Relaxed surfaces of LiInZnCdTe4 (I-4)

Miller indices refer to the conventional cell with roughly a = 6.4 Å, c = 12.8 Å. A slab's termination, or an adsorbate's site, needn't be the most stable one. Unless it was free, the lattice is the bulk crystal's, which may come from another functional.

A (110) slab (3 Cd, 3 In, 3 Li, 12 Te and 3 Zn atoms), relaxed in r2SCAN with the first 8 atoms held:
24
Lattice="7.7836 0 0 -2.5224 7.3635 0 0 0 25.8455" pbc="T T F"
Te 2.664 6.489 11.715
Li 0 0 11.827
In 2.631 3.682 11.827
Te -0.014 2.741 11.94
Te -1.282 6.339 14.049
Cd 3.892 0 14.09
Te 4.002 2.84 14.131
Zn -1.261 3.682 14.09
Te -0.072 2.874 7.036
Te 2.482 6.55 7.241
Li 2.41 3.841 7.641
In 7.404 0.31 7.861
Cd -1.209 3.639 9.502
Zn 1.412 7.334 9.508
Te 3.901 2.641 9.554
Te -1.128 6.49 9.624
Te 0.103 2.811 16.191
In 7.778 0.008 16.369
Te 2.627 6.36 16.44
Li 2.749 3.571 16.577
Zn 3.62 0.354 18.036
Cd 6.092 3.842 18.063
Te -1.2 6.568 18.697
Te 3.798 2.694 18.975

A (100) slab (4 Cd, 4 In, 4 Li, 16 Te and 4 Zn atoms), relaxed in r2SCAN:
32
Lattice="6.3993 0 0 0 12.6663 0 0 0 27.3951" pbc="T T F"
Te 1.817 1.806 7.008
Te 4.749 10.863 7.188
In 3.19 -0.001 8.531
Li 3.188 6.361 9.109
Cd 0.351 2.475 9.153
Zn 6.003 10.127 9.219
Te 4.928 7.956 10.373
Te 1.636 4.701 10.53
Te 1.573 11.198 10.457
Te 4.634 1.485 10.597
Li 6.385 0.022 12.122
Zn 3.246 3.198 12.058
Cd 3.157 9.486 12.055
In 0.006 6.332 12.163
Te 1.652 1.646 13.571
Te 4.698 4.702 13.671
Te 4.901 11.035 13.724
Te 1.548 7.979 13.824
In 3.194 12.665 15.232
Cd 0.042 3.153 15.34
Li 3.214 6.355 15.273
Zn 6.353 9.531 15.337
Te 4.965 7.818 16.798
Te 1.627 4.865 16.938
Te 1.564 11.034 16.865
Te 4.671 1.623 17.022
Zn 3.596 3.794 18.176
Cd 2.849 8.808 18.243
Li 0.012 0.028 18.286
In 0.01 6.332 18.864
Te 4.85 4.53 20.207
Te 1.383 8.139 20.387

A (102) slab (5 Cd, 5 In, 5 Li, 20 Te and 5 Zn atoms), relaxed in r2SCAN with the first 8 atoms held:
40
Lattice="6.3993 0 0 0 18.0066 0 0 0 23.5351" pbc="T T F"
Te 1.651 0.069 11.691
Te 1.492 13.502 11.701
Zn 3.2 2.227 11.752
Te 1.708 4.427 11.772
Li 3.2 6.729 11.752
Te 1.549 8.918 11.844
Cd 3.2 11.231 11.752
In 3.2 15.732 11.752
Te 1.527 0.035 6.906
Te 1.605 4.588 7.075
Te 1.53 8.871 7.123
Te 1.261 13.497 7.085
Li 2.806 11.305 7.53
In 2.8 2.214 7.842
Cd 2.745 15.661 7.8
Zn 2.784 6.783 7.881
Li 0.108 17.922 9.337
In 0.029 9.077 9.439
Te 4.817 11.351 9.425
Zn 0.093 13.453 9.382
Cd 0.032 4.523 9.471
Te 4.75 6.777 9.536
Te 4.931 15.675 9.533
Te 4.856 2.158 9.656
Te 4.917 6.774 13.877
Te 4.674 2.197 13.973
Zn 0.02 8.938 14.03
Te 4.99 11.191 13.975
In 0.034 4.365 14.073
Li 0.094 13.543 14.145
Te 4.767 15.672 14.07
Cd 0.105 17.999 14.142
Cd 2.794 6.645 15.639
In 2.804 11.304 15.634
Zn 2.745 15.78 15.693
Li 2.81 2.092 16.011
Te 1.408 9.009 16.305
Te 1.402 4.437 16.475
Te 1.617 13.563 16.511
Te 1.474 17.796 16.539

A (101) slab (6 Cd, 6 In, 6 Li, 24 Te and 6 Zn atoms), relaxed in r2SCAN with the first 26 atoms held:
48
Lattice="7.7836 0 0 -2.5224 11.6672 0 0 0 31.5152" pbc="T T F"
Cd 3.892 5.265 11.474
Cd -1.261 11.098 11.474
Te -0.033 1.826 12.294
Te 2.598 7.659 12.294
Li 5.153 1.186 12.902
Li 0 7.02 12.902
Te 3.782 3.441 13.651
Te -1.371 9.274 13.651
Zn 1.261 2.941 14.33
Zn 3.892 8.775 14.33
Te 0.014 5.203 14.957
Te 2.645 11.036 14.957
In 5.153 4.696 15.758
In 0 10.53 15.758
Te 1.282 1.296 16.416
Te 3.912 7.129 16.416
Cd 6.414 0.618 17.186
Cd 1.261 6.451 17.186
Te 5.12 3.012 18.006
Te -0.033 8.845 18.006
Li 2.522 2.372 18.613
Li 5.153 8.206 18.613
Te 1.151 4.627 19.363
Te 3.782 10.461 19.363
Zn 6.414 4.127 20.041
Zn 1.261 9.961 20.041
Li 7.508 0.146 7.649
Te 6.429 2.538 7.832
Te 1.359 8.153 7.756
Te 2.72 4.132 9.121
Zn -0.72 7.756 9.113
Zn 4.297 2.085 9.216
Te 5.323 9.744 9.256
In 2.618 9.204 9.943
In 0.152 3.464 10.003
Te 3.948 0.022 10.732
Te -1.194 5.848 10.773
Te 5.026 6.347 20.614
Te 2.484 0.528 20.665
In 7.569 0.15 21.503
In 2.4 5.753 21.608
Te 1.194 8.281 22.11
Te 6.503 2.621 22.236
Cd 3.728 2.363 22.384
Cd -1.617 8.126 22.367
Te 5.27 10.254 23.846
Te 2.446 4.261 23.872
Li 2.792 9.377 23.909
